Relaxed structures: P6/mmm NbAu2(11-20) on Pnma CoB(210)

3 cells of NbAu2(11-20) on 2 of CoB(210), with [1-100] along [001]; the film is strained by −3.2% and −3.7% in the plane and +2.9% along its normal. The learned potential PET-MAD placed the film on the substrate, for up to three pairs of terminations. DFT then relaxed up to 6 Å on each side of the interface, with the rest of the substrate held and the rest of the film rigid, and the same atoms of each slab alone.

The strained slab of P6/mmm NbAu2(11-20) alone (30 Au and 15 Nb atoms), relaxed in r2SCAN+rVV10:
45
Lattice="7.7599 0 0 0 7.941 0 0 0 23.04" pbc="T T F"
Au 0.277 1.742 6.591
Au 3.045 1.742 6.588
Au 0.276 4.389 6.589
Au 3.044 4.388 6.59
Au 0.279 7.036 6.592
Au 3.047 7.036 6.587
Nb 5.541 0.419 6.957
Nb 5.54 3.065 6.957
Nb 5.541 5.712 6.958
Nb 1.66 0.42 8.98
Nb 1.66 3.067 8.979
Nb 1.66 5.713 8.978
Au 4.201 1.742 9.148
Au 6.878 1.742 9.148
Au 4.201 4.389 9.148
Au 6.878 4.389 9.148
Au 4.201 7.036 9.148
Au 6.878 7.036 9.148
Nb 5.54 0.419 11.522
Au 0.342 1.747 11.521
Au 2.978 1.748 11.522
Nb 5.54 3.066 11.522
Au 0.342 4.394 11.521
Au 2.978 4.395 11.522
Nb 5.54 5.713 11.522
Au 0.342 7.041 11.521
Au 2.978 7.042 11.522
Au 4.204 1.74 13.891
Au 6.875 1.743 13.889
Au 4.204 4.387 13.891
Au 6.875 4.39 13.889
Au 4.204 7.034 13.891
Au 6.875 7.037 13.889
Nb 1.659 0.417 13.984
Nb 1.659 3.064 13.984
Nb 1.659 5.711 13.984
Nb 5.542 0.417 16.073
Nb 5.542 3.064 16.073
Nb 5.542 5.711 16.073
Au 0.283 1.745 16.438
Au 3.043 1.743 16.445
Au 0.283 4.392 16.438
Au 3.043 4.39 16.445
Au 0.283 7.039 16.438
Au 3.043 7.037 16.445
